Relaxed structures: Fm-3m Xe(100) on Imma Zn2SnO4(001) [spinel (100)]

2 cells of Xe(100) on 1 of Zn2SnO4(001), with [010] along [100]; the film is strained by +1.9% and −2.2% in the plane and +0.9% along its normal. The learned potential PET-MAD placed the film on the substrate, for up to three pairs of terminations. DFT then relaxed up to 6 Å on each side of the interface, with the rest of the substrate held and the rest of the film rigid, and the same atoms of each slab alone.

The interface (O48Sn12Xe12Zn24), relaxed in r2SCAN+rVV10:
96
Lattice="5.9844 0 0 0 6.236 0 0 0 57.6" pbc="T T F"
Zn 2.978 4.676 7.198
O 5.98 0.123 7.447
O 5.983 2.992 7.448
O 2.989 0.202 7.637
Zn 1.309 1.557 7.589
Zn 4.669 1.558 7.583
O 2.989 2.913 7.635
Zn 5.981 4.676 8.313
Sn 2.992 0.018 9.747
O 1.607 1.558 9.748
O 4.376 1.558 9.749
Sn 2.992 3.098 9.745
O 1.63 4.675 9.672
O 4.353 4.677 9.675
Zn 0.001 1.558 10.947
O 2.992 3.232 11.779
O 2.992 6.123 11.779
Zn 1.496 4.677 11.873
Zn 4.488 4.677 11.873
O 0 3.224 12
O 0 6.13 12
Zn 2.992 1.559 12.816
Sn 0 0 14.038
O 1.399 1.559 14.044
O 4.585 1.559 14.044
Sn 0 3.118 14.038
O 1.399 4.677 14.033
O 4.585 4.677 14.033
Zn 2.992 4.677 15.26
O 0 0.106 16.076
O 0 3.013 16.076
Zn 1.496 1.559 16.203
Zn 4.488 1.559 16.203
O 2.992 0.106 16.33
O 2.992 3.013 16.33
Zn 0 4.677 17.146
Sn 2.992 0 18.368
O 1.593 1.559 18.362
O 4.391 1.559 18.362
Sn 2.992 3.118 18.368
O 1.593 4.677 18.374
O 4.391 4.677 18.374
Zn 0 1.559 19.59
O 2.992 3.224 20.406
O 2.992 6.13 20.406
Zn 1.496 4.677 20.533
Zn 4.488 4.677 20.533
O 0 3.224 20.66
O 0 6.13 20.66
Zn 2.992 1.559 21.476
Sn 0 0 22.698
O 1.399 1.559 22.703
O 4.585 1.559 22.703
Sn 0 3.118 22.698
O 1.399 4.677 22.692
O 4.585 4.677 22.692
Zn 2.992 4.677 23.92
O 0 0.106 24.736
O 0 3.013 24.736
Zn 1.496 1.559 24.863
Zn 4.488 1.559 24.863
O 2.992 0.106 24.99
O 2.992 3.013 24.99
Zn 0 4.677 25.806
O 1.606 1.559 26.995
O 4.379 1.559 26.996
Sn 2.993 3.119 27.026
O 1.601 4.676 27.038
O 4.384 4.676 27.038
Sn 2.992 6.234 27.027
Zn 0 1.562 28.163
O 2.992 3.201 29.077
O 2.993 6.15 29.076
O 0.001 3.217 29.218
Zn 1.524 4.675 29.203
Zn 4.461 4.675 29.203
O 0 6.137 29.21
Zn 2.992 1.558 30.214
Sn 0 0.008 31.21
Sn 0 3.115 31.224
O 1.341 1.559 31.408
O 4.644 1.559 31.407
O 1.319 4.681 31.364
O 4.665 4.681 31.363
Xe 2.986 6.109 34.352
Xe 5.972 3.011 34.678
Xe 2.981 3.014 37.744
Xe 5.974 6.13 37.706
Xe 5.976 3.022 40.858
Xe 2.984 6.14 40.858
Xe 2.984 3.022 43.945
Xe 5.976 6.14 43.945
Xe 5.981 3.032 47.12
Xe 2.988 6.15 47.12
Xe 2.964 3.002 50.312
Xe 5.957 6.12 50.312

The strained slab of Fm-3m Xe(100) alone (Xe12), relaxed in r2SCAN+rVV10:
12
Lattice="5.9844 0 0 0 6.236 0 0 0 30.24" pbc="T T F"
Xe 1.252 1.559 7.207
Xe 4.243 4.678 7.212
Xe 4.245 1.574 10.406
Xe 1.25 4.693 10.414
Xe 1.254 1.576 13.58
Xe 4.247 4.694 13.58
Xe 4.247 1.576 16.667
Xe 1.254 4.694 16.667
Xe 1.259 1.586 19.842
Xe 4.251 4.704 19.842
Xe 4.227 1.556 23.033
Xe 1.235 4.674 23.033

The interface (O48Sn12Xe12Zn24), relaxed in r2SCAN+rVV10:
96
Lattice="5.9844 0 0 0 6.236 0 0 0 56" pbc="T T F"
O 1.336 4.676 6.621
O 4.644 4.676 6.617
O 1.316 1.557 6.683
O 4.663 1.557 6.682
Sn 5.982 3.121 6.83
Sn 5.983 6.23 6.829
Zn 2.992 4.674 7.798
O 5.979 0.104 8.836
Zn 1.52 1.557 8.829
Zn 4.455 1.558 8.824
O 5.981 3.012 8.836
O 2.989 0.082 8.95
O 2.988 3.032 8.952
Zn -0.001 4.676 9.862
O 1.601 1.558 10.996
O 4.383 1.558 10.998
Sn 2.993 3.117 11.002
O 1.602 4.675 11.042
O 4.38 4.677 11.042
Sn 2.992 6.235 11.002
Zn 0 1.559 12.226
O 2.992 3.224 13.042
O 2.992 6.13 13.042
Zn 1.496 4.677 13.168
Zn 4.488 4.677 13.168
O 0 3.224 13.295
O 0 6.13 13.295
Zn 2.992 1.559 14.112
Sn 0 0 15.334
O 1.399 1.559 15.339
O 4.585 1.559 15.339
Sn 0 3.118 15.334
O 1.399 4.677 15.328
O 4.585 4.677 15.328
Zn 2.992 4.677 16.555
O 0 0.106 17.371
O 0 3.013 17.371
Zn 1.496 1.559 17.498
Zn 4.488 1.559 17.498
O 2.992 0.106 17.625
O 2.992 3.013 17.625
Zn 0 4.677 18.441
Sn 2.992 0 19.663
O 1.593 1.559 19.657
O 4.391 1.559 19.657
Sn 2.992 3.118 19.663
O 1.593 4.677 19.669
O 4.391 4.677 19.669
Zn 0 1.559 20.885
O 2.992 3.224 21.701
O 2.992 6.13 21.701
Zn 1.496 4.677 21.828
Zn 4.488 4.677 21.828
O 0 3.224 21.955
O 0 6.13 21.955
Zn 2.992 1.559 22.771
Sn 0 0 23.993
O 1.399 1.559 23.999
O 4.585 1.559 23.999
Sn 0 3.118 23.993
O 1.399 4.677 23.987
O 4.585 4.677 23.987
Zn 2.992 4.677 25.215
O 0.001 0.112 26.03
O 0.001 3.007 26.031
Zn 1.493 1.56 26.163
Zn 4.492 1.56 26.161
O 2.992 0.116 26.262
O 2.992 3.003 26.262
Zn 0.002 4.678 27.091
Sn 2.995 3.136 28.291
O 1.608 4.678 28.28
O 4.381 4.678 28.288
Sn 2.995 6.22 28.291
O 1.631 1.56 28.373
O 4.361 1.56 28.356
Zn 5.953 1.56 29.723
O 2.985 3.32 30.384
Zn 1.316 4.678 30.438
Zn 4.671 4.678 30.445
O 2.986 6.037 30.384
O 0.004 3.24 30.616
O 0.004 6.117 30.617
Zn 2.858 1.56 30.865
Xe 1.302 1.564 33.469
Xe 4.242 4.682 33.723
Xe 4.251 1.57 36.724
Xe 1.251 4.69 36.753
Xe 1.256 1.574 39.856
Xe 4.248 4.692 39.856
Xe 4.248 1.574 42.942
Xe 1.256 4.692 42.942
Xe 1.26 1.584 46.118
Xe 4.252 4.702 46.118
Xe 4.228 1.554 49.309
Xe 1.236 4.672 49.309
